Relaxed structures from a DFT study of the etch step (*Si)2(*SiH)Si(OH) + HF(g) + H2O(g) → (*Si)2SiF(OH) + *SiH2 + H2O(g) (HF breaking the Si-Si dimer bond, with H2O as the proton's relay) on Si(100)-(2×1), with one OH and one H on each dimer, and every OH on the same side of the row

They can include metastable forms and reference structures, such as a clean host or a free molecule. Learned potentials proposed many of the starting structures, and made any amorphous part.

A slab (FH27O5Si56), relaxed in r2SCAN+rVV10 with the first 32 atoms held:
89
Lattice="10.8715 0 0 0 10.8715 0 0 0 27.5" pbc="T T F"
H 0.806 0.806 6.005
H 6.239 0.804 6
H 1.912 1.912 6.005
H 7.35 1.914 6
H 3.524 3.524 6.005
H 8.957 3.522 6
H 4.63 4.63 6.005
H 10.068 4.632 6
H 0.804 6.239 6
H 6.242 6.242 6.005
H 7.348 7.348 6.005
H 1.914 7.35 6
H 3.522 8.957 6
H 8.959 8.959 6.005
H 4.632 10.068 6
H 10.066 10.066 6.005
Si 0 0 6.928
Si 5.436 0 6.928
Si 2.718 2.718 6.928
Si 8.154 2.718 6.928
Si 0 5.436 6.928
Si 5.436 5.436 6.928
Si 2.718 8.154 6.928
Si 8.154 8.154 6.928
Si 4.077 1.359 8.287
Si 9.513 1.359 8.287
Si 1.359 4.077 8.287
Si 6.795 4.077 8.287
Si 4.077 6.795 8.287
Si 9.513 6.795 8.287
Si 1.359 9.513 8.287
Si 6.795 9.513 8.287
Si 8.13 0.024 9.64
Si 5.449 2.707 9.647
Si 10.849 2.741 9.644
Si 8.175 5.411 9.643
Si 2.697 5.457 9.647
Si 0.032 8.123 9.638
Si 5.412 8.176 9.643
Si 2.737 10.851 9.644
Si 1.359 1.362 10.925
Si 4.068 4.083 10.944
Si 6.787 6.787 10.919
Si 9.523 9.509 10.899
Si 6.791 1.369 11.07
Si 9.516 4.08 11.081
Si 1.364 6.79 11.088
Si 4.071 9.51 11.077
Si 8.184 8.13 12.206
Si 0.008 10.852 12.228
Si 2.713 2.711 12.265
Si 5.437 5.441 12.267
Si 5.43 0.009 12.458
Si 8.154 2.719 12.469
Si 0.013 5.424 12.488
Si 2.723 8.149 12.489
Si 6.888 9.443 13.644
Si 9.578 1.272 13.692
Si 4.008 1.417 13.741
Si 6.732 4.142 13.736
Si 9.457 6.862 13.722
Si 1.293 9.581 13.727
Si 1.413 3.983 13.765
Si 4.148 6.735 13.772
Si 4.942 3.212 14.947
Si 7.662 5.943 14.935
Si 5.989 7.688 14.909
Si 10.369 8.66 14.935
Si 8.642 10.357 14.911
Si 2.211 0.496 14.952
Si 0.456 2.171 14.975
Si 3.219 4.913 14.964
H 2.581 0.107 16.346
H 8.013 5.607 16.349
H 10.722 8.297 16.341
H 5.306 2.856 16.353
O 8.046 10.714 16.429
O 10.707 2.448 16.475
O 2.732 5.282 16.521
O 5.644 8.246 16.463
H 6.165 9.011 16.739
H 8.578 0.45 16.955
H 0.46 2.83 17.124
H 3.382 5.78 17.106
H 2.131 4.251 17.384
H 4.898 7.206 17.603
F 1.762 3.529 17.941
O 4.38 6.523 18.081
H 5.017 5.959 18.527

A slab (FH27O5Si56), relaxed in r2SCAN+rVV10 with the first 32 atoms held:
89
Lattice="10.8715 0 0 0 10.8715 0 0 0 27.5" pbc="T T F"
H 0.806 0.806 6.005
H 6.239 0.804 6
H 1.912 1.912 6.005
H 7.35 1.914 6
H 3.524 3.524 6.005
H 8.957 3.522 6
H 4.63 4.63 6.005
H 10.068 4.632 6
H 0.804 6.239 6
H 6.242 6.242 6.005
H 7.348 7.348 6.005
H 1.914 7.35 6
H 3.522 8.957 6
H 8.959 8.959 6.005
H 4.632 10.068 6
H 10.066 10.066 6.005
Si 0 0 6.928
Si 5.436 0 6.928
Si 2.718 2.718 6.928
Si 8.154 2.718 6.928
Si 0 5.436 6.928
Si 5.436 5.436 6.928
Si 2.718 8.154 6.928
Si 8.154 8.154 6.928
Si 4.077 1.359 8.287
Si 9.513 1.359 8.287
Si 1.359 4.077 8.287
Si 6.795 4.077 8.287
Si 4.077 6.795 8.287
Si 9.513 6.795 8.287
Si 1.359 9.513 8.287
Si 6.795 9.513 8.287
Si 8.133 0.025 9.644
Si 5.466 2.701 9.642
Si 10.845 2.74 9.643
Si 8.166 5.412 9.644
Si 2.696 5.46 9.642
Si 0.025 8.14 9.645
Si 5.413 8.174 9.645
Si 2.736 10.841 9.642
Si 1.347 1.345 10.915
Si 4.092 4.09 10.916
Si 6.781 6.785 10.93
Si 9.518 9.524 10.927
Si 6.804 1.366 11.081
Si 9.5 4.072 11.078
Si 1.365 6.802 11.076
Si 4.073 9.505 11.082
Si 2.752 2.685 12.19
Si 8.177 8.128 12.218
Si 10.861 0.013 12.274
Si 5.419 5.445 12.281
Si 10.867 5.438 12.449
Si 8.154 2.719 12.505
Si 2.728 8.141 12.497
Si 5.446 10.867 12.458
Si 1.455 3.993 13.615
Si 4.028 1.425 13.711
Si 6.717 4.15 13.749
Si 9.448 6.85 13.728
Si 6.876 9.421 13.666
Si 1.285 9.57 13.726
Si 9.577 1.303 13.801
Si 4.131 6.722 13.806
Si 2.231 0.493 14.908
Si 0.57 2.251 14.921
Si 10.369 8.646 14.943
Si 8.625 10.328 14.945
Si 4.922 3.215 14.955
Si 3.162 4.883 14.964
Si 7.65 5.946 14.953
Si 5.954 7.683 14.965
H 2.605 0.123 16.312
H 5.28 2.816 16.349
H 8.035 5.581 16.35
H 10.731 8.283 16.347
O 2.457 5.115 16.442
O 0.347 2.813 16.497
O 5.551 8.202 16.485
O 7.986 10.591 16.467
H 0.669 3.724 16.593
H 6.141 8.87 16.853
H 8.537 0.173 17.11
H 2.981 4.921 17.247
H 1.491 2.207 17.776
H 2.688 1.287 18.095
O 2.206 2.051 18.428
H 3.077 3.262 18.556
F 3.612 4.083 18.581

A slab (FH27O5Si56), relaxed in r2SCAN+rVV10 with the first 32 atoms held:
89
Lattice="10.8715 0 0 0 10.8715 0 0 0 27.5" pbc="T T F"
H 0.806 0.806 6.005
H 6.239 0.804 6
H 1.912 1.912 6.005
H 7.35 1.914 6
H 3.524 3.524 6.005
H 8.957 3.522 6
H 4.63 4.63 6.005
H 10.068 4.632 6
H 0.804 6.239 6
H 6.242 6.242 6.005
H 7.348 7.348 6.005
H 1.914 7.35 6
H 3.522 8.957 6
H 8.959 8.959 6.005
H 4.632 10.068 6
H 10.066 10.066 6.005
Si 0 0 6.928
Si 5.436 0 6.928
Si 2.718 2.718 6.928
Si 8.154 2.718 6.928
Si 0 5.436 6.928
Si 5.436 5.436 6.928
Si 2.718 8.154 6.928
Si 8.154 8.154 6.928
Si 4.077 1.359 8.287
Si 9.513 1.359 8.287
Si 1.359 4.077 8.287
Si 6.795 4.077 8.287
Si 4.077 6.795 8.287
Si 9.513 6.795 8.287
Si 1.359 9.513 8.287
Si 6.795 9.513 8.287
Si 8.128 0.022 9.643
Si 5.447 2.692 9.643
Si 10.851 2.742 9.645
Si 8.184 5.42 9.642
Si 2.694 5.457 9.645
Si 0.018 8.122 9.64
Si 5.414 8.179 9.644
Si 2.745 10.859 9.644
Si 1.374 1.377 10.927
Si 4.063 4.067 10.928
Si 6.807 6.805 10.917
Si 9.503 9.499 10.913
Si 6.781 1.353 11.077
Si 9.521 4.084 11.08
Si 1.352 6.788 11.082
Si 4.081 9.521 11.079
Si 5.471 5.406 12.203
Si 0.037 10.832 12.195
Si 2.704 2.737 12.294
Si 8.144 8.166 12.268
Si 8.149 2.718 12.448
Si 5.432 0.001 12.501
Si 0.008 5.428 12.504
Si 2.722 8.15 12.456
Si 9.6 1.264 13.614
Si 4.175 6.709 13.636
Si 6.733 4.133 13.725
Si 9.437 6.861 13.73
Si 1.304 9.572 13.725
Si 4.001 1.434 13.754
Si 1.429 4.035 13.83
Si 6.855 9.452 13.785
Si 0.451 2.174 14.92
Si 7.641 5.935 14.937
Si 5.901 7.628 14.948
Si 10.373 8.654 14.932
Si 8.702 10.408 14.923
Si 2.202 0.499 14.955
Si 4.942 3.225 14.957
Si 3.29 5 14.98
H 8.014 5.56 16.337
H 10.737 8.296 16.34
H 2.544 0.127 16.36
O 8.474 0.219 16.435
O 10.68 2.51 16.44
H 5.334 2.862 16.352
O 3.115 5.724 16.45
O 5.383 8.022 16.471
H 9.994 1.881 16.713
H 4.68 7.447 16.804
H 7.997 10.577 17.093
H 10.576 4.026 17.23
H 2.826 5.215 17.24
H 10.552 5.59 17.22
O 10.695 4.827 17.788
H 1.185 4.685 18.299
F 2.131 4.539 18.546

A slab (FH27O5Si56), relaxed in r2SCAN+rVV10 with the first 32 atoms held:
89
Lattice="10.8715 0 0 0 10.8715 0 0 0 27.5" pbc="T T F"
H 0.806 0.806 6.005
H 6.239 0.804 6
H 1.912 1.912 6.005
H 7.35 1.914 6
H 3.524 3.524 6.005
H 8.957 3.522 6
H 4.63 4.63 6.005
H 10.068 4.632 6
H 0.804 6.239 6
H 6.242 6.242 6.005
H 7.348 7.348 6.005
H 1.914 7.35 6
H 3.522 8.957 6
H 8.959 8.959 6.005
H 4.632 10.068 6
H 10.066 10.066 6.005
Si 0 0 6.928
Si 5.436 0 6.928
Si 2.718 2.718 6.928
Si 8.154 2.718 6.928
Si 0 5.436 6.928
Si 5.436 5.436 6.928
Si 2.718 8.154 6.928
Si 8.154 8.154 6.928
Si 4.077 1.359 8.287
Si 9.513 1.359 8.287
Si 1.359 4.077 8.287
Si 6.795 4.077 8.287
Si 4.077 6.795 8.287
Si 9.513 6.795 8.287
Si 1.359 9.513 8.287
Si 6.795 9.513 8.287
Si 8.132 0.025 9.642
Si 5.461 2.706 9.644
Si 10.847 2.739 9.643
Si 8.167 5.409 9.644
Si 2.697 5.46 9.644
Si 0.031 8.136 9.642
Si 5.411 8.175 9.644
Si 2.733 10.843 9.643
Si 1.349 1.348 10.921
Si 4.085 4.09 10.927
Si 6.777 6.78 10.924
Si 9.526 9.524 10.915
Si 6.799 1.368 11.076
Si 9.506 4.072 11.078
Si 1.37 6.804 11.081
Si 4.067 9.503 11.081
Si 2.745 2.688 12.209
Si 8.188 8.121 12.195
Si 10.863 0.006 12.272
Si 5.416 5.451 12.29
Si 5.431 0.004 12.451
Si 8.156 2.714 12.494
Si 0.009 5.431 12.452
Si 2.726 8.146 12.51
Si 1.445 3.985 13.647
Si 6.885 9.428 13.623
Si 4.015 1.419 13.726
Si 6.718 4.138 13.738
Si 9.464 6.857 13.712
Si 1.292 9.588 13.741
Si 9.574 1.298 13.785
Si 4.124 6.723 13.829
Si 2.216 0.513 14.947
Si 7.665 5.94 14.916
Si 5.991 7.689 14.921
Si 10.368 8.652 14.94
Si 8.618 10.323 14.924
Si 0.525 2.253 14.95
Si 4.931 3.208 14.954
Si 3.164 4.866 14.985
H 2.594 0.148 16.345
H 5.306 2.82 16.348
H 8.052 5.593 16.324
H 10.709 8.278 16.346
O 7.928 10.558 16.433
O 0.122 2.774 16.472
O 2.491 5.061 16.477
O 5.737 8.258 16.49
H 6.239 9.063 16.686
H 0.706 3.465 16.813
H 8.455 0.138 17.1
H 3.088 5.083 17.257
H 5.942 7.113 17.756
H 6.858 5.914 18.106
O 6.081 6.392 18.412
F 4.114 4.954 18.535
H 4.914 5.535 18.504

A slab (FH27O5Si56), relaxed in r2SCAN+rVV10 with the first 32 atoms held:
89
Lattice="10.8715 0 0 0 10.8715 0 0 0 27.5" pbc="T T F"
H 0.806 0.806 6.005
H 6.239 0.804 6
H 1.912 1.912 6.005
H 7.35 1.914 6
H 3.524 3.524 6.005
H 8.957 3.522 6
H 4.63 4.63 6.005
H 10.068 4.632 6
H 0.804 6.239 6
H 6.242 6.242 6.005
H 7.348 7.348 6.005
H 1.914 7.35 6
H 3.522 8.957 6
H 8.959 8.959 6.005
H 4.632 10.068 6
H 10.066 10.066 6.005
Si 0 0 6.928
Si 5.436 0 6.928
Si 2.718 2.718 6.928
Si 8.154 2.718 6.928
Si 0 5.436 6.928
Si 5.436 5.436 6.928
Si 2.718 8.154 6.928
Si 8.154 8.154 6.928
Si 4.077 1.359 8.287
Si 9.513 1.359 8.287
Si 1.359 4.077 8.287
Si 6.795 4.077 8.287
Si 4.077 6.795 8.287
Si 9.513 6.795 8.287
Si 1.359 9.513 8.287
Si 6.795 9.513 8.287
Si 8.129 0.024 9.642
Si 5.449 2.702 9.647
Si 10.849 2.742 9.642
Si 8.175 5.417 9.643
Si 2.697 5.457 9.647
Si 0.026 8.124 9.64
Si 5.413 8.176 9.643
Si 2.743 10.85 9.642
Si 1.365 1.364 10.917
Si 4.069 4.079 10.94
Si 6.792 6.795 10.924
Si 9.513 9.505 10.907
Si 6.788 1.363 11.074
Si 9.517 4.083 11.076
Si 1.361 6.79 11.085
Si 4.077 9.511 11.079
Si 8.163 8.148 12.236
Si 0.018 10.849 12.212
Si 2.71 2.713 12.264
Si 5.445 5.433 12.255
Si 5.436 -0.001 12.474
Si 8.155 2.723 12.461
Si 0.01 5.425 12.489
Si 2.726 8.146 12.481
Si 9.59 1.274 13.661
Si 4.007 1.417 13.734
Si 6.741 4.145 13.736
Si 4.158 6.729 13.745
Si 9.447 6.86 13.724
Si 6.869 9.441 13.713
Si 1.301 9.582 13.719
Si 1.416 3.993 13.772
Si 2.211 0.5 14.948
Si 4.948 3.205 14.938
Si 7.654 5.949 14.948
Si 10.36 8.676 14.912
Si 8.652 10.393 14.921
Si 0.454 2.171 14.959
Si 3.249 4.923 14.951
Si 5.942 7.671 14.967
H 2.575 0.118 16.346
H 5.301 2.85 16.347
H 8.043 5.582 16.347
H 10.719 8.334 16.327
O 10.665 2.421 16.454
O 2.891 5.399 16.515
O 5.463 8.12 16.488
O 8.177 10.833 16.451
H 8.722 0.641 16.866
H 5.996 8.792 16.923
H 0.335 2.855 17.138
H 2.732 4.67 17.132
H 1.38 6.332 17.244
H 10.709 6.416 17.4
O 0.645 6.176 17.868
H 0.883 4.778 18.141
F 1.249 3.853 18.218

A slab (FH27O5Si56), relaxed in r2SCAN+rVV10 with the first 32 atoms held:
89
Lattice="10.8715 0 0 0 10.8715 0 0 0 27.5" pbc="T T F"
H 0.806 0.806 6.005
H 6.239 0.804 6
H 1.912 1.912 6.005
H 7.35 1.914 6
H 3.524 3.524 6.005
H 8.957 3.522 6
H 4.63 4.63 6.005
H 10.068 4.632 6
H 0.804 6.239 6
H 6.242 6.242 6.005
H 7.348 7.348 6.005
H 1.914 7.35 6
H 3.522 8.957 6
H 8.959 8.959 6.005
H 4.632 10.068 6
H 10.066 10.066 6.005
Si 0 0 6.928
Si 5.436 0 6.928
Si 2.718 2.718 6.928
Si 8.154 2.718 6.928
Si 0 5.436 6.928
Si 5.436 5.436 6.928
Si 2.718 8.154 6.928
Si 8.154 8.154 6.928
Si 4.077 1.359 8.287
Si 9.513 1.359 8.287
Si 1.359 4.077 8.287
Si 6.795 4.077 8.287
Si 4.077 6.795 8.287
Si 9.513 6.795 8.287
Si 1.359 9.513 8.287
Si 6.795 9.513 8.287
Si 8.13 0.021 9.643
Si 5.45 2.691 9.644
Si 10.851 2.742 9.644
Si 8.184 5.418 9.642
Si 2.693 5.457 9.644
Si 0.016 8.125 9.643
Si 5.414 8.179 9.642
Si 2.743 10.86 9.644
Si 1.367 1.372 10.928
Si 4.06 4.063 10.924
Si 6.808 6.806 10.915
Si 9.503 9.502 10.921
Si 6.788 1.355 11.078
Si 9.523 4.085 11.081
Si 1.349 6.785 11.081
Si 4.081 9.522 11.076
Si 5.469 5.404 12.196
Si 0.026 10.843 12.21
Si 2.699 2.733 12.289
Si 8.146 8.16 12.271
Si 8.163 2.713 12.453
Si 0.008 5.428 12.51
Si 2.713 8.158 12.45
Si 5.439 10.868 12.493
Si 4.167 6.71 13.624
Si 9.599 1.268 13.65
Si 4.001 1.421 13.739
Si 6.745 4.139 13.713
Si 9.446 6.87 13.74
Si 1.297 9.572 13.725
Si 1.406 4.004 13.828
Si 6.857 9.451 13.783
Si 4.946 3.222 14.918
Si 3.272 4.971 14.921
Si 7.65 5.934 14.94
Si 5.901 7.607 14.924
Si 10.371 8.666 14.947
Si 2.214 0.489 14.954
Si 0.448 2.148 14.986
Si 8.678 10.405 14.951
H 2.587 0.1 16.347
H 5.33 2.878 16.327
H 7.991 5.562 16.346
H 10.747 8.303 16.346
O 5.215 7.846 16.434
O 8.273 0.049 16.474
O 10.657 2.345 16.483
O 3.012 5.54 16.489
H 3.508 6.349 16.684
H 8.856 0.738 16.82
H 5.74 8.307 17.095
H 0.392 2.347 17.254
H 3.215 4.415 17.77
H 4.162 3.258 18.176
O 3.355 3.71 18.443
F 1.453 2.183 18.505
H 2.226 2.802 18.499
